Relaxed surfaces of NaClTe2Hf8Si8P4Cu4Se2 (I4/mmm)

Miller indices refer to the conventional cell with roughly a = 3.6 Å, c = 81.4 Å. A slab's termination, or an adsorbate's site, needn't be the most stable one. Unless it was free, the lattice is the bulk crystal's, which may come from another functional.

A (112) slab (5 Cl, 20 Cu, 40 Hf, 5 Na, 20 P, 10 Se, 40 Si and 10 Te atoms), relaxed in r2SCAN+rVV10 with the first 59 atoms held:
150
Lattice="5.0719 0 0 0 40.8036 0 0 0 28.2674" pbc="T T F"
Hf 2.536 31.358 11.743
Cu 1.268 11.097 11.751
Cu 3.804 11.097 11.751
Si 1.268 15.74 12.04
Si 3.804 15.74 12.04
Hf 0 35.576 12.005
Te 2.536 37.001 12.094
Cl 0 40.331 12.301
Na 2.536 40.331 12.301
Te 2.536 2.856 12.509
Hf 0 4.282 12.597
Si 1.268 24.118 12.562
Si 3.804 24.118 12.562
Hf 2.536 8.5 12.86
P 0 9.411 12.917
Cu 1.268 28.761 12.851
Cu 3.804 28.761 12.851
P 2.536 12.622 13.117
Si 1.268 33.409 13.141
Si 3.804 33.409 13.141
Hf 0 13.547 13.174
Hf 2.536 17.773 13.437
Se 0 18.804 13.502
Se 2.536 20.896 13.632
Hf 0 21.927 13.696
Si 1.268 6.291 13.993
Si 3.804 6.291 13.993
Hf 2.536 26.154 13.959
P 0 27.078 14.017
P 2.536 30.29 14.217
Cu 1.268 10.939 14.282
Cu 3.804 10.939 14.282
Hf 0 31.201 14.274
Hf 2.536 35.418 14.536
Si 1.268 15.583 14.571
Si 3.804 15.583 14.571
Te 0 36.844 14.625
Na 0 40.173 14.832
Cl 2.536 40.173 14.832
Te 0 2.699 15.04
Hf 2.536 4.125 15.128
Si 1.268 23.96 15.093
Si 3.804 23.96 15.093
Hf 0 8.342 15.391
P 2.536 9.253 15.448
Cu 1.268 28.604 15.382
Cu 3.804 28.604 15.382
P 0 12.465 15.648
Hf 2.536 13.389 15.705
Si 1.268 33.252 15.672
Si 3.804 33.252 15.672
Hf 0 17.615 15.969
Se 2.536 18.647 16.033
Se 0 20.738 16.163
Hf 2.536 21.77 16.227
Si 1.268 6.133 16.524
Si 3.804 6.133 16.524
Hf 0 25.996 16.49
P 2.536 26.921 16.548
Si 1.269 24.401 7.642
Si 3.802 24.401 7.642
P 0 9.753 7.875
Hf 2.536 9.021 8.12
Se 0 18.967 8.219
Se 2.536 21.12 8.415
Hf 2.536 18.19 8.686
Hf 0 22.155 8.692
P 0 27.367 8.919
Te 0 36.543 8.88
Si 1.276 6.648 8.957
Si 3.796 6.648 8.957
Hf 2.536 26.455 9.028
Cu 1.272 11.288 9.208
Cu 3.8 11.288 9.208
P 2.536 30.651 9.15
Si 1.265 15.893 9.538
Si 3.807 15.893 9.538
Hf 0 31.368 9.486
Cl 2.536 39.907 9.508
Na 0 40.506 9.639
Te 0 3.192 9.717
Hf 2.536 35.69 9.679
Si 1.268 24.227 10.046
Si 3.804 24.227 10.046
Hf 2.536 4.495 10.069
Cu 1.268 28.915 10.203
Cu 3.804 28.915 10.203
Hf 0 8.698 10.37
P 2.536 9.612 10.482
P 0 12.776 10.47
Si 1.26 33.542 10.595
Si 3.812 33.542 10.595
Hf 2.536 13.676 10.711
Hf 0 17.971 10.938
Se 2.536 19.051 11.066
Se 0 21.001 11.094
Hf 2.536 22.013 11.138
Si 1.285 6.465 11.447
Si 3.787 6.465 11.447
Hf 0 26.332 11.416
P 2.536 27.283 11.496
P 0 30.428 11.761
P 0 30.102 16.739
Cu 1.241 10.759 16.778
Cu 3.831 10.759 16.778
Hf 2.536 31.003 16.787
Si 1.28 15.443 17.124
Si 3.792 15.443 17.124
Hf 0 35.25 17.159
Te 2.536 36.633 17.259
Cl 0 40.358 17.545
Na 2.536 39.879 17.614
Te 2.536 2.464 17.656
Hf 0 4.01 17.704
Si 1.267 23.769 17.707
Si 3.805 23.769 17.707
Hf 2.536 8.266 17.84
Cu 1.265 28.43 17.819
Cu 3.807 28.43 17.819
P 0 9.132 18.11
P 2.536 12.265 18.065
Hf 0 13.224 18.179
Si 1.274 33.03 18.201
Si 3.798 33.03 18.201
Hf 2.536 17.519 18.452
Hf 0 21.498 18.549
Se 0 18.525 18.717
Hf 2.536 25.915 18.82
Si 1.246 6.129 18.994
Si 3.826 6.129 18.994
Se 2.536 20.68 18.957
Hf 0 30.778 19.249
Cu 1.269 10.645 19.346
Cu 3.803 10.645 19.346
P 0 26.577 19.297
Si 1.267 15.32 19.607
Si 3.805 15.32 19.607
P 2.536 30.002 19.563
Hf 2.536 34.936 19.649
Hf 2.536 3.973 19.945
Te 0 36.255 20.005
Cu 1.272 28.227 20.191
Cu 3.8 28.227 20.191
Na 0 39.709 20.15
Hf 2.536 12.937 20.417
Cl 2.536 39.859 20.36
Si 1.264 32.735 20.622
Si 3.808 32.735 20.622
P 0 12.192 20.672
Te 0 3.19 20.813

A (116) slab (5 Cl, 20 Cu, 40 Hf, 5 Na, 20 P, 10 Se, 40 Si and 10 Te atoms), relaxed in r2SCAN+rVV10 with the first 50 atoms held:
150
Lattice="5.0719 0 0 0 41.4293 0 0 0 27.0793" pbc="T T F"
Te 2.536 1.882 11.659
P 2.536 29.832 11.721
Si 1.268 23.443 11.818
Si 3.804 23.443 11.818
Hf 0 3.286 11.922
Cu 1.268 10.153 11.915
Cu 3.804 10.153 11.915
Hf 0 17.039 11.911
Hf 0 30.729 11.889
Se 2.536 18.055 12.101
Se 0 20.115 12.486
Hf 2.536 7.44 12.698
Hf 2.536 21.13 12.675
Cu 1.268 28.016 12.672
Cu 3.804 28.016 12.672
Hf 2.536 34.883 12.665
Si 1.268 14.726 12.769
Si 3.804 14.726 12.769
P 0 8.337 12.865
Te 0 36.287 12.927
P 2.536 11.5 13.456
Hf 0 25.293 13.453
Si 1.268 32.594 13.527
Si 3.804 32.594 13.527
Na 0 39.566 13.54
Cl 2.536 39.566 13.54
Si 1.268 5.109 13.552
Si 3.804 5.109 13.552
Hf 0 12.411 13.626
P 2.536 26.204 13.623
Te 0 1.416 14.152
P 0 29.367 14.214
Si 1.268 22.977 14.31
Si 3.804 22.977 14.31
Hf 2.536 2.821 14.415
Cu 1.268 9.687 14.407
Cu 3.804 9.687 14.407
Hf 2.536 16.573 14.404
Hf 2.536 30.264 14.382
Se 0 17.589 14.594
Se 2.536 19.649 14.978
Hf 0 6.974 15.191
Hf 0 20.665 15.168
Cu 1.268 27.551 15.165
Cu 3.804 27.551 15.165
Hf 0 34.417 15.158
Si 1.268 14.261 15.262
Si 3.804 14.261 15.262
P 2.536 7.872 15.358
Te 2.536 35.822 15.42
Te 0 36.53 7.15
Se 0 21.48 7.293
P 0 9.191 7.886
Si 1.264 15.578 7.912
Si 3.808 15.578 7.912
Hf 2.536 22.124 7.926
Cu 1.275 28.843 7.938
Cu 3.797 28.843 7.938
Hf 2.536 35.641 7.908
Hf 2.536 8.447 8.052
Cl 2.536 40.384 8.062
Na 0 40.605 8.295
P 2.536 12.437 8.428
P 2.536 27.014 8.389
Si 1.282 6.048 8.59
Si 3.79 6.048 8.59
Si 1.241 33.379 8.568
Si 3.831 33.379 8.568
Hf 0 26.278 8.713
Hf 0 13.265 8.756
Te 0 2.544 8.936
P 0 30.334 9.062
Cu 1.264 10.646 9.318
Cu 3.808 10.646 9.318
Si 1.266 23.958 9.322
Si 3.806 23.958 9.322
Hf 2.536 3.779 9.447
Hf 2.536 17.469 9.489
Se 0 18.525 9.489
Hf 2.536 31.126 9.482
Se 2.536 20.5 9.889
Hf 0 35.31 10.125
Hf 0 7.936 10.25
Hf 0 21.564 10.175
Si 1.264 15.171 10.295
Si 3.808 15.171 10.295
Cu 1.265 28.453 10.284
Cu 3.807 28.453 10.284
Te 2.536 36.844 10.37
P 2.536 8.822 10.471
Cl 0 39.745 10.834
Na 2.536 40.155 10.806
Si 1.284 5.588 11.042
Si 3.787 5.588 11.042
P 0 11.911 10.97
Hf 2.536 25.784 11.016
Si 1.28 33.054 11.017
Si 3.792 33.054 11.017
Hf 2.536 12.833 11.121
P 0 26.64 11.185
P 0 11.064 15.894
Hf 2.536 24.871 15.958
Si 1.284 32.115 16.037
Si 3.787 32.115 16.037
Si 1.28 4.65 16.063
Si 3.792 4.65 16.063
Hf 2.536 11.92 16.064
P 0 25.792 16.109
Cl 0 39.388 16.245
Na 2.536 38.978 16.273
P 2.536 28.882 16.608
Te 2.536 0.859 16.709
Cu 1.265 9.251 16.795
Cu 3.807 9.251 16.795
Si 1.264 22.533 16.784
Si 3.808 22.533 16.784
Hf 0 29.768 16.829
Hf 0 16.14 16.904
Hf 0 2.394 16.954
Se 2.536 17.204 17.191
Hf 2.536 6.578 17.597
Se 0 19.179 17.59
Hf 2.536 20.235 17.59
Hf 2.536 33.925 17.632
Si 1.266 13.746 17.757
Si 3.806 13.746 17.757
Cu 1.264 27.057 17.762
Cu 3.808 27.057 17.762
P 0 7.369 18.017
Te 0 35.16 18.143
Hf 0 24.439 18.323
Hf 0 11.426 18.366
Si 1.241 4.324 18.511
Si 3.831 4.324 18.511
Si 1.282 31.655 18.489
Si 3.79 31.655 18.489
P 2.536 10.69 18.691
P 2.536 25.266 18.651
Na 0 38.528 18.784
Hf 2.536 29.257 19.027
Cl 2.536 38.749 19.018
Cu 1.275 8.861 19.142
Cu 3.797 8.861 19.142
Hf 2.536 2.063 19.171
Hf 2.536 15.579 19.153
Si 1.264 22.126 19.167
Si 3.808 22.126 19.167
P 0 28.513 19.193
Se 0 16.223 19.786
Te 0 1.174 19.929

A (110) slab (5 Cl, 20 Cu, 40 Hf, 5 Na, 20 P, 10 Se, 40 Si and 10 Te atoms), relaxed in r2SCAN+rVV10 with the first 42 atoms held:
150
Lattice="5.0719 0 0 -2.536 40.7247 0 0 0 27.6798" pbc="T T F"
Si 1.268 6.856 12.572
Si 3.804 6.856 12.572
Cu 1.268 11.513 12.572
Cu 3.804 11.513 12.572
Si 1.268 16.165 12.572
Si 3.804 16.165 12.572
Si -1.268 24.559 12.572
Si 1.268 24.559 12.572
Cu -1.268 29.212 12.572
Cu 1.268 29.212 12.572
Si -1.268 33.869 12.572
Si 1.268 33.869 12.572
Na 0 0 13.84
Cl 2.536 0 13.84
Te 0 3.336 13.84
Hf 2.536 4.764 13.84
Hf 0 8.99 13.84
P 2.536 9.903 13.84
P 0 13.12 13.84
Hf 2.536 14.047 13.84
Hf 0 18.281 13.84
Se 2.536 19.315 13.84
Se 0 21.41 13.84
Hf 2.536 22.443 13.84
Hf 0 26.678 13.84
P 2.536 27.604 13.84
P 0 30.822 13.84
Hf 2.536 31.735 13.84
Hf 0 35.96 13.84
Te 2.536 37.389 13.84
Si 1.268 6.856 15.108
Si 3.804 6.856 15.108
Cu 1.268 11.513 15.108
Cu 3.804 11.513 15.108
Si 1.268 16.165 15.108
Si 3.804 16.165 15.108
Si -1.268 24.559 15.108
Si 1.268 24.559 15.108
Cu -1.268 29.212 15.108
Cu 1.268 29.212 15.108
Si -1.268 33.869 15.108
Si 1.268 33.869 15.108
Si 1.269 16.184 7.639
Si 3.803 16.184 7.639
Te 0 4.094 8.058
Te 2.536 36.706 8.08
Cl 2.536 0.178 8.328
Na 2.536 40.322 8.444
Se 0 21.513 8.532
Se 2.536 19.399 8.604
P 0 13.158 8.73
P 2.536 9.878 8.782
Hf 0 18.357 8.827
P 2.536 27.476 8.757
P 0 30.861 8.761
Hf 2.536 4.88 8.936
Hf 2.536 14.054 8.897
Hf 2.536 22.266 9.031
Hf 2.536 31.601 9.046
Hf 0 35.864 8.951
Hf 0 9.157 9.055
Hf 0 26.723 9.06
Cu 1.267 11.543 9.926
Cu 3.805 11.543 9.926
Cu -1.27 29.174 9.872
Cu 1.27 29.174 9.872
Si 1.264 6.936 10.031
Si 3.808 6.936 10.031
Si -1.266 24.499 9.991
Si 1.266 24.499 9.991
Si -1.271 33.802 10.031
Si 1.271 33.802 10.031
Si 1.268 16.212 10.052
Si 3.804 16.212 10.052
Na 2.536 0.06 11.07
Cl 2.536 40.256 11.118
Te 2.536 3.295 11.191
Te 0 37.426 11.203
Hf 0 4.811 11.267
P 2.536 13.08 11.313
Hf 0 14.031 11.29
Hf 2.536 18.349 11.28
Se 0 19.372 11.295
Hf 0 22.401 11.327
Hf 2.536 26.665 11.334
Hf 2.536 35.926 11.277
Hf 2.536 9.036 11.356
P 0 9.928 11.391
Se 2.536 21.335 11.38
P 0 27.643 11.353
P 2.536 30.749 11.356
Hf 0 31.698 11.351
P 2.536 13.173 16.318
Se 0 19.387 16.302
P 2.536 30.807 16.342
Hf 2.536 9.038 16.361
P 0 9.946 16.369
Hf 0 14.058 16.351
Hf 2.536 18.317 16.359
Se 2.536 21.353 16.387
Hf 0 22.382 16.402
Hf 2.536 26.68 16.377
P 0 27.565 16.354
Hf 0 31.684 16.358
Te 2.536 3.386 16.477
Hf 0 4.771 16.472
Hf 2.536 35.952 16.47
Te 0 37.336 16.491
Cl 2.536 40.363 16.51
Na 2.536 0.095 16.635
Cu 1.27 11.565 17.533
Cu 3.802 11.565 17.533
Cu -1.271 29.169 17.532
Cu 1.271 29.169 17.532
Si 1.274 6.928 17.643
Si 3.798 6.928 17.643
Si -1.273 24.512 17.638
Si 1.273 24.512 17.638
Si -1.263 33.792 17.639
Si 1.263 33.792 17.639
Si 1.266 16.218 17.707
Si 3.806 16.218 17.707
Hf 2.536 13.999 18.671
Hf 0 18.451 18.654
Hf 0 9.108 18.826
Hf 0 26.669 18.815
Hf 2.536 31.602 18.802
Hf 2.536 22.374 18.854
Hf 2.536 4.934 18.97
Hf 0 35.778 18.971
P 0 13.306 19.109
Se 2.536 19.212 19.146
Se 0 21.331 19.07
P 2.536 27.496 19.116
Te 0 3.619 19.242
P 2.536 9.869 19.183
P 0 30.897 19.194
Na 2.536 40.57 19.175
Te 2.536 37.095 19.283
Cl 2.536 0.323 19.354
Cu 1.272 11.607 19.91
Cu 3.8 11.607 19.91
Cu -1.256 29.163 19.916
Cu 1.256 29.163 19.916
Si 1.266 7.073 20.078
Si 3.806 7.073 20.078
Si -1.267 24.542 20.059
Si 1.267 24.542 20.059
Si -1.276 33.632 20.071
Si 1.276 33.632 20.071

A (110) slab (5 Cl, 20 Cu, 40 Hf, 5 Na, 20 P, 10 Se, 40 Si and 10 Te atoms), relaxed in r2SCAN+rVV10 with the first 60 atoms held:
150
Lattice="5.0719 0 0 -2.536 40.7247 0 0 0 26.4118" pbc="T T F"
Si 1.268 6.856 11.304
Si 3.804 6.856 11.304
Cu 1.268 11.513 11.304
Cu 3.804 11.513 11.304
Si 1.268 16.165 11.304
Si 3.804 16.165 11.304
Si -1.268 24.559 11.304
Si 1.268 24.559 11.304
Cu -1.268 29.212 11.304
Cu 1.268 29.212 11.304
Si -1.268 33.869 11.304
Si 1.268 33.869 11.304
Na 0 0 12.572
Cl 2.536 0 12.572
Te 0 3.336 12.572
Hf 2.536 4.764 12.572
Hf 0 8.99 12.572
P 2.536 9.903 12.572
P 0 13.12 12.572
Hf 2.536 14.047 12.572
Hf 0 18.281 12.572
Se 2.536 19.315 12.572
Se 0 21.41 12.572
Hf 2.536 22.443 12.572
Hf 0 26.678 12.572
P 2.536 27.604 12.572
P 0 30.822 12.572
Hf 2.536 31.735 12.572
Hf 0 35.96 12.572
Te 2.536 37.389 12.572
Si 1.268 6.856 13.84
Si 3.804 6.856 13.84
Cu 1.268 11.513 13.84
Cu 3.804 11.513 13.84
Si 1.268 16.165 13.84
Si 3.804 16.165 13.84
Si -1.268 24.559 13.84
Si 1.268 24.559 13.84
Cu -1.268 29.212 13.84
Cu 1.268 29.212 13.84
Si -1.268 33.869 13.84
Si 1.268 33.869 13.84
Cl 0 0 15.108
Na 2.536 0 15.108
Te 2.536 3.336 15.108
Hf 0 4.764 15.108
Hf 2.536 8.99 15.108
P 0 9.903 15.108
P 2.536 13.12 15.108
Hf 0 14.047 15.108
Hf 2.536 18.281 15.108
Se 0 19.315 15.108
Se 2.536 21.41 15.108
Hf 0 22.443 15.108
Hf 2.536 26.678 15.108
P 0 27.604 15.108
P 2.536 30.822 15.108
Hf 0 31.735 15.108
Hf 2.536 35.96 15.108
Te 0 37.389 15.108
Te 0 4.049 6.8
Te 2.536 36.675 6.8
Cl 2.536 0 7.005
Na 0 0 7.168
Se 2.536 19.236 7.274
Se 0 21.489 7.274
P 2.536 9.861 7.492
P 0 13.243 7.483
P 2.536 27.481 7.483
P 0 30.864 7.492
Hf 2.536 4.861 7.677
Hf 0 35.864 7.677
Hf 0 9.12 7.778
Hf 2.536 13.995 7.788
Hf 0 18.431 7.759
Hf 2.536 22.294 7.759
Hf 0 26.73 7.788
Hf 2.536 31.605 7.778
Cu 1.266 11.548 8.604
Cu 3.805 11.548 8.604
Cu -1.269 29.177 8.604
Cu 1.269 29.177 8.604
Si 1.271 16.225 8.713
Si 3.801 16.225 8.713
Si -1.265 24.499 8.713
Si 1.265 24.499 8.713
Si 1.267 6.921 8.765
Si 3.805 6.921 8.765
Si -1.269 33.803 8.765
Si 1.269 33.803 8.765
Cl 0 0 9.836
Na 2.536 0 9.774
Te 2.536 3.284 9.929
Te 0 37.441 9.929
Hf 0 4.799 10.005
Hf 2.536 35.926 10.005
Hf 2.536 9.025 10.084
P 0 9.975 10.087
P 2.536 13.082 10.084
Hf 0 14.061 10.061
Hf 2.536 18.305 10.064
Se 0 19.395 10.082
Se 2.536 21.33 10.082
Hf 0 22.42 10.064
Hf 2.536 26.664 10.061
P 0 27.642 10.084
P 2.536 30.749 10.087
Hf 0 31.7 10.084
Cu 1.264 11.525 16.277
Cu 3.807 11.525 16.277
Cu -1.271 29.2 16.277
Cu 1.271 29.2 16.277
Si 1.274 6.881 16.357
Si 3.798 6.881 16.357
Si 1.265 16.182 16.374
Si 3.807 16.182 16.374
Si -1.271 24.543 16.374
Si 1.271 24.543 16.374
Si -1.262 33.843 16.357
Si 1.262 33.843 16.357
Hf 2.536 4.858 17.629
Hf 0 9.058 17.552
Hf 2.536 14.025 17.556
Hf 0 18.353 17.574
Hf 2.536 22.372 17.574
Hf 0 26.7 17.556
Hf 2.536 31.667 17.552
Hf 0 35.866 17.629
Na 0 0 17.762
Se 2.536 19.368 17.784
Se 0 21.357 17.784
Cl 2.536 0 17.917
Te 0 3.547 17.892
P 2.536 9.796 17.933
P 0 13.202 17.876
P 2.536 27.523 17.876
P 0 30.929 17.933
Te 2.536 37.177 17.892
Cu 1.274 11.52 18.66
Cu 3.798 11.52 18.66
Cu -1.262 29.205 18.66
Cu 1.262 29.205 18.66
Si 1.262 6.989 18.784
Si 3.81 6.989 18.784
Si 1.274 16.164 18.792
Si 3.798 16.164 18.792
Si -1.262 24.561 18.792
Si 1.262 24.561 18.792
Si -1.274 33.736 18.784
Si 1.274 33.736 18.784

A (112) slab (5 Cl, 20 Cu, 40 Hf, 5 Na, 20 P, 10 Se, 40 Si and 10 Te atoms), relaxed in r2SCAN+rVV10 with the first 52 atoms held:
150
Lattice="5.0719 0 0 0 40.8036 0 0 0 27.525" pbc="T T F"
Hf 2.536 4.44 11.528
Hf 0 8.657 11.79
P 2.536 9.568 11.847
Cu 1.268 28.919 11.781
Cu 3.804 28.919 11.781
P 0 12.78 12.047
Hf 2.536 13.704 12.104
Si 1.268 33.567 12.071
Si 3.804 33.567 12.071
Hf 0 17.931 12.368
Se 2.536 18.962 12.432
Se 0 21.054 12.562
Hf 2.536 22.085 12.626
Si 1.268 6.449 12.923
Si 3.804 6.449 12.923
Hf 0 26.311 12.89
P 2.536 27.236 12.947
P 0 30.447 13.147
Cu 1.268 11.097 13.213
Cu 3.804 11.097 13.213
Hf 2.536 31.358 13.204
Si 1.268 15.74 13.502
Si 3.804 15.74 13.502
Hf 0 35.576 13.466
Te 2.536 37.001 13.555
Cl 0 40.331 13.763
Na 2.536 40.331 13.763
Te 2.536 2.856 13.97
Si 1.268 24.118 14.023
Si 3.804 24.118 14.023
Hf 0 4.282 14.059
Hf 2.536 8.5 14.321
Cu 1.268 28.761 14.312
Cu 3.804 28.761 14.312
P 0 9.411 14.378
P 2.536 12.622 14.578
Hf 0 13.547 14.636
Si 1.268 33.409 14.602
Si 3.804 33.409 14.602
Hf 2.536 17.773 14.899
Se 0 18.804 14.963
Se 2.536 20.896 15.093
Hf 0 21.927 15.157
Hf 2.536 26.154 15.421
Si 1.268 6.291 15.454
Si 3.804 6.291 15.454
P 0 27.078 15.478
Cu 1.268 10.939 15.744
Cu 3.804 10.939 15.744
P 2.536 30.29 15.678
Hf 0 31.201 15.735
Hf 2.536 35.418 15.997
Se 0 21.78 7.232
Hf 2.536 22.485 7.792
Te 2.536 36.64 7.756
P 2.536 27.465 7.877
Si 1.276 6.919 7.985
Si 3.796 6.919 7.985
Hf 0 26.708 8.123
P 0 30.82 8.083
Cl 0 40.38 8.236
Cu 1.259 11.391 8.401
Cu 3.813 11.391 8.401
Hf 2.536 31.538 8.412
Na 2.536 40.735 8.433
Te 2.536 3.396 8.646
Si 1.264 16.004 8.557
Si 3.808 16.004 8.557
Hf 0 35.8 8.583
Hf 0 4.723 8.973
P 0 9.617 9.009
Si 1.261 24.466 8.968
Si 3.811 24.466 8.968
Cu 1.268 29.076 9.099
Cu 3.803 29.076 9.099
P 2.536 13.018 9.292
Hf 2.536 8.889 9.356
Si 1.27 33.667 9.536
Si 3.802 33.667 9.536
Hf 0 13.81 9.657
Se 0 19.108 9.785
Hf 2.536 18.063 9.903
Se 2.536 21.112 9.935
Hf 0 22.199 10.096
Si 1.264 6.635 10.405
Si 3.808 6.635 10.405
Hf 2.536 26.486 10.413
P 0 27.442 10.479
P 2.536 30.541 10.668
Hf 0 31.482 10.72
Cu 1.271 11.259 10.782
Cu 3.801 11.259 10.782
Hf 2.536 35.709 10.903
Te 0 37.215 10.933
Si 1.266 15.89 10.98
Si 3.806 15.89 10.98
Na 0 40.595 10.986
Cl 2.536 40.124 11.05
Te 0 3.047 11.363
Si 1.265 24.266 11.493
Si 3.807 24.266 11.493
Si 1.265 15.592 16.032
Si 3.807 15.592 16.032
Te 0 36.811 16.162
Si 1.266 23.968 16.545
Si 3.806 23.968 16.545
Na 0 40.066 16.539
Cl 2.536 40.538 16.475
Te 0 2.643 16.592
Hf 2.536 4.149 16.622
Cu 1.271 28.599 16.743
Cu 3.801 28.599 16.743
Hf 0 8.376 16.805
P 2.536 9.317 16.857
P 0 12.416 17.046
Hf 2.536 13.372 17.112
Si 1.264 33.223 17.12
Si 3.808 33.223 17.12
Hf 0 17.659 17.429
Se 2.536 18.746 17.59
Hf 2.536 21.795 17.622
Se 0 20.75 17.74
Hf 0 26.048 17.868
Si 1.27 6.191 17.989
Si 3.802 6.191 17.989
P 2.536 26.84 18.233
Hf 2.536 30.969 18.169
Cu 1.268 10.782 18.426
Cu 3.803 10.782 18.426
P 0 30.241 18.516
Si 1.261 15.392 18.557
Si 3.811 15.392 18.557
Hf 0 35.135 18.552
Hf 0 4.058 18.942
Te 2.536 36.462 18.879
Si 1.264 23.854 18.968
Si 3.808 23.854 18.968
Hf 2.536 8.32 19.113
Cu 1.259 28.467 19.124
Cu 3.813 28.467 19.124
Na 2.536 39.927 19.092
Cl 0 40.281 19.289
P 0 9.038 19.442
Hf 0 13.15 19.402
Si 1.276 32.939 19.54
Si 3.796 32.939 19.54
P 2.536 12.393 19.648
Hf 2.536 17.373 19.733
Te 2.536 3.218 19.769
Se 0 18.077 20.293

A (103) slab (3 Cl, 12 Cu, 24 Hf, 3 Na, 12 P, 6 Se, 24 Si and 6 Te atoms), relaxed in r2SCAN+rVV10 with the first 36 atoms held:
90
Lattice="3.5864 0 0 -1.7932 41.0785 0 0 0 26.5842" pbc="T T F"
Cu 0 10.24 11.266
Hf 0 25.509 11.475
Na 1.793 39.669 11.536
Hf 1.793 12.751 11.598
Cu 1.793 28.021 11.806
Si 0 14.852 11.876
Te 0 1.898 11.973
P 0 29.617 12.017
Se 1.793 17.974 12.288
Si 1.793 5.388 12.434
Si 1.793 32.638 12.416
Hf 0 7.504 12.714
Hf 1.793 21.076 12.698
Hf 0 34.711 12.69
Cu 1.793 10.005 13.044
Si 0 23.174 12.975
P 0 11.598 13.255
Cl 0 39.435 13.314
P 1.793 26.192 13.374
Cu 0 27.786 13.584
Si 1.793 14.617 13.653
Hf 1.793 3.08 13.938
Hf 0 16.715 13.93
Hf 1.793 30.287 13.915
Si 0 5.153 14.212
Si 0 32.403 14.194
Se 0 19.817 14.34
P 1.793 8.174 14.611
Te 1.793 35.893 14.655
Cu 0 9.77 14.822
Si 1.793 22.939 14.753
Hf 0 25.039 15.03
Na 1.793 39.2 15.092
Hf 1.793 12.282 15.154
Si 0 14.382 15.431
Cu 1.793 27.551 15.362
Cl 0 36.311 7.143
P 1.793 9.345 7.53
Si 1.793 23.747 7.708
Cu 0 10.722 7.854
Hf 0 25.881 8.165
Hf 1.793 13.157 8.277
Si 0 15.243 8.354
Cu 1.793 28.385 8.371
P 0 29.786 8.414
Se 1.793 18.669 8.57
Si 1.793 5.787 8.895
Si 1.793 33.005 8.903
Hf 0 35.049 9.101
Hf 0 8.082 9.151
Hf 1.793 21.417 9.256
Si 0 23.54 9.386
Cu 1.793 10.471 9.592
P 0 12.104 9.764
P 1.793 26.551 9.842
Si 1.793 15.166 10.027
Cu 0 28.168 10.121
Hf 0 17.379 10.215
Hf 1.793 30.636 10.292
Hf 1.793 3.688 10.465
Si 0 5.685 10.573
Si 0 32.802 10.6
Se 0 20.243 10.851
Te 1.793 36.383 10.929
P 1.793 8.606 11.051
Si 1.793 23.373 11.227
P 0 29.19 15.537
Te 0 1.557 15.744
Se 1.793 17.614 15.741
Si 1.793 4.99 16.033
Si 1.793 32.089 15.955
Hf 0 7.099 16.087
Hf 1.793 20.45 16.311
Hf 0 34.133 16.282
Si 0 22.669 16.432
Cu 1.793 9.669 16.504
P 0 11.034 16.809
P 1.793 25.91 16.995
Si 1.793 14.333 17.149
Cu 0 27.313 17.068
Cl 0 38.887 17.093
Hf 0 16.403 17.223
Hf 1.793 29.701 17.26
Hf 1.793 2.846 17.686
Si 0 5.015 17.726
Si 0 31.828 17.685
Se 0 19.219 17.982
Na 1.793 40.137 18.467
Te 1.793 34.113 18.584
Te 0 1.808 19.69

A (101) slab (3 Cl, 12 Cu, 24 Hf, 3 Na, 12 P, 6 Se, 24 Si and 6 Te atoms), relaxed in r2SCAN+rVV10 with the first 33 atoms held:
90
Lattice="3.5864 0 0 -1.7932 40.7642 0 0 0 25.5939" pbc="T T F"
Hf 1.793 31.467 10.834
Si 0 33.599 10.928
Te 1.793 37.116 11.083
Na 1.793 40.449 11.23
Te 0 3.017 11.376
Si 1.793 6.534 11.531
Hf 0 8.666 11.625
Cu 1.793 11.186 11.736
P 0 12.792 11.807
Si 1.793 15.834 11.941
Hf 0 17.948 12.034
Se 0 21.074 12.171
Si 1.793 24.22 12.31
Hf 0 26.337 12.403
Cu 1.793 28.868 12.515
P 0 30.477 12.585
Si 1.793 33.52 12.72
Hf 0 35.61 12.812
Cl 0 40.37 13.021
Hf 1.793 4.365 13.231
Si 0 6.455 13.323
P 1.793 9.499 13.457
Cu 0 11.108 13.528
Hf 1.793 13.638 13.639
Si 0 15.755 13.732
Se 1.793 18.901 13.871
Hf 1.793 22.027 14.008
Si 0 24.141 14.101
P 1.793 27.183 14.235
Cu 0 28.789 14.306
Hf 1.793 31.31 14.417
Si 0 33.442 14.511
Te 1.793 36.958 14.666
Te 1.793 36.54 7.078
Te 0 4.446 7.305
Na 1.793 39.425 7.878
Si 1.793 6.805 8.005
Hf 0 8.969 8.247
P 0 12.689 8.194
Cu 1.793 11.288 8.254
Si 1.793 16.17 8.389
Se 0 21.055 8.412
Hf 0 18.243 8.707
Si 1.793 24.457 8.772
P 0 30.434 8.984
Hf 0 26.527 9.071
Cu 1.793 29.05 9.101
Hf 0 35.728 9.21
Cl 0 40.7 9.214
Si 1.793 33.651 9.259
Hf 1.793 4.628 9.603
Si 0 6.69 9.749
P 1.793 9.596 9.929
Cu 0 11.254 10.048
Hf 1.793 13.744 9.952
Si 0 15.941 10.06
Hf 1.793 22.04 10.248
Se 1.793 19.143 10.401
Si 0 24.248 10.433
P 1.793 27.312 10.71
Cu 0 28.949 10.822
Na 1.793 40.442 14.826
Te 0 2.871 15.141
Si 1.793 6.446 15.144
Hf 0 8.624 15.245
Cu 1.793 11.063 15.218
P 0 12.69 15.332
Si 1.793 15.738 15.61
Se 0 20.833 15.64
Hf 0 17.941 15.793
Si 1.793 24.033 15.982
Cu 1.793 28.725 15.998
Hf 0 26.229 16.086
P 0 30.368 16.118
Hf 0 35.288 16.323
Si 1.793 33.292 16.359
Hf 1.793 4.353 16.849
Si 0 6.398 16.856
Cu 0 11.003 16.969
Hf 1.793 13.462 16.981
P 1.793 9.619 17.083
Si 0 15.532 17.271
Hf 1.793 21.734 17.336
Se 1.793 18.926 17.632
Si 0 23.806 17.653
P 1.793 27.275 17.846
Cu 0 28.669 17.785
Hf 1.793 31.04 17.79
Si 0 33.233 18.056
Cl 1.793 3.257 18.908
